Relaxed point defects in B2AsP (I-42d)

Each is one defect in a periodic cell, named by the atoms that it adds and removes. Nearby atoms may have rearranged, and its site needn't be the most stable one. Unless it was free, the lattice is the bulk crystal's, which may come from another functional.

One interstitial H atom (As10B20HP10, net moment 1 μB), relaxed in r2SCAN+rVV10 with the lattice free:
41
Lattice="7.0047 -2.3479 -4.624 2.2826 7.0154 -4.6884 2.3336 6.9766 4.6557" pbc="T T T"
P 6.872 4.648 -7.085
As 9.257 6.992 -7.054
B 7.884 5.903 -6.064
B 5.781 3.564 -5.856
B 10.446 8.142 -5.801
H 8.543 5.164 -5.317
As 6.968 2.314 -4.686
P 4.613 4.623 -4.679
As 6.904 7 -4.686
P 9.287 9.254 -4.677
As 11.599 11.597 -4.675
B 5.722 1.144 -3.534
B 3.541 3.455 -3.51
B 5.707 5.778 -3.519
B 3.511 8.121 -3.533
B 8.215 8.089 -3.511
B 10.351 10.438 -3.512
B 8.244 3.361 -3.422
As 2.273 4.635 -2.362
P 4.617 6.946 -2.356
As 6.952 9.266 -2.357
P 4.641 2.284 -2.342
As 6.984 4.599 -2.341
P 9.302 6.921 -2.327
B 5.843 3.318 -1.176
B 1.121 3.381 -1.19
B 3.506 5.809 -1.196
B 8.144 5.84 -1.165
B 5.795 8.013 -1.19
B 5.77 12.681 -1.187
B 3.476 1.232 -1.144
P 2.291 2.294 -0.011
As 4.656 4.558 -0.04
P 6.968 6.931 -0.026
As 4.625 9.246 -0.014
P 2.579 6.686 0.243
B 5.86 5.759 1.108
B 3.4 3.421 1.16
B 3.441 8.092 1.212
P 2.32 4.552 2.361
As 4.679 6.924 2.36
